Relaxed structures: I-42d CuAlSe2(110) on Pm-3m TlCl(110)

3 cells of CuAlSe2(110) on 6 of TlCl(110), with [1-1-1] along [1-11]; the film is strained by −2.5% and −3.7% in the plane and +2.6% along its normal. The learned potential PET-MAD placed the film on the substrate, for up to three pairs of terminations. DFT then relaxed up to 6 Å on each side of the interface, with the rest of the substrate held and the rest of the film rigid, and the same atoms of each slab alone.

The interface (36 Al, 42 Cl, 36 Cu, 72 Se and 42 Tl atoms), relaxed in r2SCAN+rVV10:
228
Lattice="3.7962 5.3686 0 -15.1848 10.7372 0 0 0 56" pbc="T T F"
Cl -1.908 2.689 6.825
Cl 1.888 2.689 6.825
Tl -3.807 5.367 6.757
Tl -0.011 5.367 6.757
Tl 3.785 5.367 6.757
Cl -9.5 8.058 6.825
Cl -5.704 8.058 6.825
Cl -1.908 8.058 6.825
Tl -11.399 10.735 6.757
Tl -7.603 10.735 6.757
Tl -3.807 10.735 6.757
Cl -9.5 13.426 6.825
Tl -3.793 2.684 9.44
Tl 0.003 2.684 9.44
Cl -5.696 5.369 9.384
Cl -1.9 5.369 9.384
Cl 1.896 5.369 9.384
Tl -11.385 8.053 9.44
Tl -7.589 8.053 9.44
Tl -3.793 8.053 9.44
Cl -13.289 10.738 9.384
Cl -9.493 10.738 9.384
Cl -5.696 10.738 9.384
Tl -11.385 13.421 9.44
Tl 0 0 12.191
Cl -1.898 2.684 12.191
Cl 1.898 2.684 12.191
Tl -7.592 5.369 12.191
Tl -3.796 5.369 12.191
Tl 0 5.369 12.191
Cl -9.49 8.053 12.191
Cl -5.694 8.053 12.191
Cl -1.898 8.053 12.191
Tl -11.389 10.737 12.191
Tl -7.592 10.737 12.191
Cl -9.491 13.422 12.191
Tl -3.796 2.684 14.875
Tl 0 2.684 14.875
Cl -5.694 5.369 14.875
Cl -1.898 5.369 14.875
Cl 1.898 5.369 14.875
Tl -11.389 8.053 14.875
Tl -7.592 8.053 14.875
Tl -3.796 8.053 14.875
Cl -13.287 10.737 14.875
Cl -9.49 10.737 14.875
Cl -5.694 10.737 14.875
Tl -11.389 13.422 14.875
Tl 0 0 17.559
Cl -1.898 2.684 17.559
Cl 1.898 2.684 17.559
Tl -7.592 5.369 17.559
Tl -3.796 5.369 17.559
Tl 0 5.369 17.559
Cl -9.49 8.053 17.559
Cl -5.694 8.053 17.559
Cl -1.898 8.053 17.559
Tl -11.389 10.737 17.559
Tl -7.592 10.737 17.559
Cl -9.491 13.422 17.559
Tl -0.088 2.794 20.227
Cl -1.862 5.34 20.164
Cl -5.625 5.449 20.22
Tl 0.021 7.868 20.233
Tl -7.592 8.025 20.205
Tl -3.732 8.271 20.226
Cl -9.53 10.618 20.244
Cl -13.317 10.684 20.157
Tl -11.413 13.275 20.216
Tl -11.517 8.18 20.33
Cl -5.698 10.809 20.305
Cl 1.926 5.188 20.535
Cl -2.04 8.175 22.739
Cl -1.895 2.593 22.833
Tl -3.739 5.016 22.767
Tl -14.807 11.083 22.909
Cl -10.09 13.429 22.924
Tl -0.226 5.737 23.284
Tl -8.133 11.273 23.254
Tl -4.216 10.059 24.104
Cl -10.567 8.575 24.578
Cl 2.133 4.499 24.815
Cl -4.594 7.059 24.912
Tl -12.061 12.05 25.039
Se 0.001 2.172 26.082
Se -2.244 9.444 26.218
Se -8.787 11.189 26.229
Se -1.293 5.846 26.393
Se -7.584 7.642 26.422
Al -9.537 8.982 26.487
Se -10.037 14.816 26.482
Al 3.144 5.386 26.607
Al -3.173 7.325 26.576
Cu -1.529 3.578 27.099
Cu -3.912 10.73 27.203
Cu -10.372 12.549 27.196
Cu 0.829 2.693 28.253
Cu -5.351 4.604 28.434
Al -0.129 6.283 28.445
Cu -7.898 11.709 28.373
Se 1.799 4.905 28.509
Se -4.438 6.819 28.539
Al -6.442 8.085 28.463
Se -10.78 8.556 28.492
Al -12.735 9.874 28.536
Se -5.828 10.394 28.527
Se -3.32 3.219 28.555
Se -12.207 12.202 28.604
Se -0.075 2.308 30.509
Al -2.04 3.626 30.528
Cu 2.989 5.417 30.517
Se -1.315 5.88 30.496
Se -7.641 7.687 30.506
Cu -9.622 8.991 30.542
Se -2.61 9.489 30.532
Al -4.58 10.807 30.528
Se -8.929 11.266 30.516
Se -10.195 14.858 30.53
Cu -3.272 7.213 30.578
Al -10.881 12.602 30.556
Se -3.244 3.207 32.539
Se -5.775 10.365 32.539
Se -12.102 12.155 32.539
Al 1.131 2.744 32.551
Al -5.196 4.534 32.551
Se 1.82 5.002 32.564
Cu -0.158 6.311 32.556
Se -4.507 6.791 32.564
Cu -6.485 8.101 32.556
Se -10.834 8.581 32.564
Cu -12.812 9.89 32.556
Al -7.727 11.692 32.551
Se -0.077 2.318 34.564
Cu -2.057 3.627 34.572
Al 3.029 5.429 34.575
Se -1.346 5.891 34.588
Al -3.298 7.219 34.575
Se -7.673 7.68 34.588
Al -9.625 9.008 34.575
Se -2.608 9.476 34.564
Cu -4.588 10.785 34.572
Se -8.935 11.265 34.564
Cu -10.915 12.575 34.572
Se -10.204 14.839 34.588
Cu 1.107 2.732 36.601
Se -3.242 3.212 36.609
Cu -5.22 4.522 36.601
Se 1.818 4.996 36.584
Al -0.135 6.323 36.596
Se -4.509 6.786 36.584
Al -6.462 8.113 36.596
Se -10.836 8.575 36.584
Al -12.789 9.902 36.596
Se -5.773 10.37 36.609
Cu -7.751 11.68 36.601
Se -12.1 12.16 36.609
Se -0.081 2.312 38.633
Al -2.033 3.639 38.62
Cu 3.005 5.417 38.617
Se -1.343 5.897 38.609
Cu -3.322 7.206 38.617
Se -7.67 7.686 38.609
Cu -9.649 8.996 38.617
Se -2.612 9.47 38.633
Al -4.563 10.798 38.62
Se -8.939 11.26 38.633
Al -10.89 12.587 38.62
Se -10.201 14.845 38.609
Al 1.131 2.744 40.641
Se -3.244 3.207 40.63
Al -5.196 4.534 40.641
Cu -0.158 6.311 40.646
Cu -6.485 8.101 40.646
Cu -12.812 9.89 40.646
Se -5.775 10.365 40.63
Al -7.727 11.692 40.641
Se -12.102 12.155 40.63
Se 1.82 5.002 40.655
Se -4.507 6.791 40.655
Se -10.834 8.581 40.655
Se -0.077 2.318 42.654
Cu -2.057 3.627 42.663
Al 3.029 5.429 42.665
Se -1.346 5.891 42.678
Al -3.298 7.219 42.665
Se -7.673 7.68 42.678
Al -9.625 9.008 42.665
Se -2.608 9.476 42.654
Cu -4.588 10.785 42.663
Se -8.935 11.265 42.654
Cu -10.915 12.575 42.663
Se -10.204 14.839 42.678
Cu 1.114 2.724 44.695
Se -3.218 3.216 44.69
Cu -5.213 4.513 44.695
Se 1.811 5.006 44.7
Al -0.146 6.343 44.676
Se -4.516 6.796 44.7
Al -6.473 8.133 44.676
Se -10.843 8.586 44.7
Al -12.8 9.922 44.676
Se -5.749 10.374 44.69
Cu -7.744 11.671 44.695
Se -12.076 12.164 44.69
Se -1.437 5.92 46.62
Se -7.764 7.71 46.62
Se -10.295 14.868 46.62
Se -0.074 2.193 46.695
Al -1.968 3.604 46.713
Se -2.605 9.351 46.695
Al -4.499 10.762 46.713
Se -8.932 11.141 46.695
Al -10.826 12.552 46.713
Cu 2.722 5.269 46.974
Cu -3.605 7.059 46.974
Cu -9.932 8.848 46.974
Al 1.599 3.078 48.113
Al -4.728 4.867 48.113
Cu 0.334 6.379 48.05
Cu -5.993 8.169 48.05
Cu -12.32 9.958 48.05
Al -7.259 12.026 48.113
Se -3.127 3.272 48.74
Se -5.658 10.43 48.74
Se -11.985 12.22 48.74
Se 1.849 5.065 49.182
Se -4.478 6.855 49.182
Se -10.805 8.644 49.182

The strained slab of I-42d CuAlSe2(110) alone (36 Al, 36 Cu and 72 Se atoms), relaxed in r2SCAN+rVV10:
144
Lattice="3.7962 5.3686 0 -15.1848 10.7372 0 0 0 38.4" pbc="T T F"
Se -0.063 2.405 7.598
Se -2.594 9.563 7.598
Se -8.921 11.353 7.598
Se -1.262 5.973 8.062
Se -7.589 7.763 8.062
Se -10.12 14.921 8.062
Al -0.321 0.427 8.698
Cu -1.583 3.705 8.741
Al -2.852 7.585 8.698
Al -9.179 9.375 8.698
Cu -4.114 10.863 8.741
Cu -10.441 12.653 8.741
Cu 0.809 2.612 9.808
Cu -5.518 4.402 9.808
Cu -8.049 11.56 9.808
Se 1.8 4.891 10.105
Al -0.097 6.303 10.089
Se -4.527 6.68 10.105
Al -6.424 8.092 10.089
Se -10.854 8.47 10.105
Al -12.751 9.882 10.089
Se -3.352 3.252 10.18
Se -5.883 10.41 10.18
Se -12.21 12.199 10.18
Se -0.1 2.342 12.097
Al -2.061 3.678 12.133
Cu 2.991 5.43 12.111
Se -1.337 5.925 12.115
Cu -3.336 7.219 12.111
Se -7.664 7.714 12.115
Cu -9.663 9.009 12.111
Se -2.63 9.5 12.097
Al -4.592 10.836 12.133
Se -8.957 11.29 12.097
Al -10.919 12.626 12.133
Se -10.195 14.872 12.115
Al 1.113 2.762 14.142
Se -3.261 3.225 14.13
Al -5.214 4.552 14.142
Cu -0.176 6.329 14.147
Cu -6.503 8.119 14.147
Cu -12.83 9.909 14.147
Se -5.792 10.383 14.13
Al -7.745 11.71 14.142
Se -12.119 12.173 14.13
Se 1.802 5.02 14.156
Se -4.525 6.81 14.156
Se -10.852 8.599 14.156
Se -0.095 2.336 16.155
Cu -2.074 3.645 16.164
Al 3.012 5.447 16.166
Se -1.364 5.909 16.179
Al -3.316 7.237 16.166
Se -7.691 7.699 16.179
Al -9.642 9.026 16.166
Se -2.626 9.494 16.155
Cu -4.605 10.804 16.164
Se -8.953 11.284 16.155
Cu -10.932 12.593 16.164
Se -10.222 14.857 16.179
Cu 1.089 2.75 18.192
Se -3.259 3.23 18.201
Cu -5.238 4.54 18.192
Se 1.8 5.015 18.176
Al -0.152 6.341 18.188
Se -4.527 6.804 18.176
Al -6.479 8.131 18.188
Se -10.854 8.594 18.176
Al -12.806 9.92 18.188
Se -5.79 10.389 18.201
Cu -7.768 11.698 18.192
Se -12.117 12.178 18.201
Se -0.098 2.33 20.225
Al -2.05 3.658 20.211
Cu 2.987 5.435 20.209
Se -1.36 5.915 20.201
Cu -3.34 7.224 20.209
Se -7.687 7.705 20.201
Cu -9.667 9.014 20.209
Se -2.629 9.488 20.225
Al -4.581 10.816 20.211
Se -8.956 11.278 20.225
Al -10.908 12.605 20.211
Se -10.218 14.863 20.201
Al 1.113 2.762 22.233
Se -3.261 3.225 22.221
Al -5.214 4.552 22.233
Se 1.802 5.02 22.246
Cu -0.176 6.329 22.238
Se -4.525 6.81 22.246
Cu -6.503 8.119 22.238
Se -10.852 8.599 22.246
Cu -12.83 9.909 22.238
Se -5.792 10.383 22.221
Al -7.745 11.71 22.233
Se -12.119 12.173 22.221
Se -0.095 2.336 24.246
Se -2.626 9.494 24.246
Se -8.953 11.284 24.246
Cu -2.074 3.645 24.254
Al 3.012 5.447 24.257
Se -1.364 5.909 24.27
Al -3.316 7.237 24.257
Se -7.691 7.699 24.27
Al -9.642 9.026 24.257
Cu -4.605 10.804 24.254
Cu -10.932 12.593 24.254
Se -10.222 14.857 24.27
Cu 1.096 2.742 26.286
Se -3.236 3.234 26.282
Cu -5.231 4.532 26.286
Se 1.794 5.025 26.291
Al -0.164 6.361 26.268
Se -4.534 6.814 26.291
Al -6.49 8.151 26.268
Se -10.861 8.604 26.291
Al -12.818 9.94 26.268
Se -5.766 10.392 26.282
Cu -7.762 11.69 26.286
Se -12.093 12.182 26.282
Se -1.454 5.938 28.212
Se -7.782 7.728 28.212
Se -10.312 14.886 28.212
Se -0.092 2.211 28.286
Al -1.986 3.622 28.304
Se -2.623 9.37 28.286
Al -4.517 10.78 28.304
Se -8.95 11.159 28.286
Al -10.844 12.57 28.304
Cu 2.704 5.288 28.565
Cu -3.623 7.077 28.565
Cu -9.95 8.867 28.565
Cu 0.316 6.397 29.642
Cu -6.011 8.187 29.642
Cu -12.338 9.976 29.642
Al 1.581 3.096 29.704
Al -4.746 4.886 29.704
Al -7.277 12.044 29.704
Se -3.145 3.29 30.331
Se -5.675 10.448 30.331
Se -12.002 12.238 30.331
Se 1.832 5.084 30.773
Se -4.495 6.873 30.773
Se -10.822 8.663 30.773
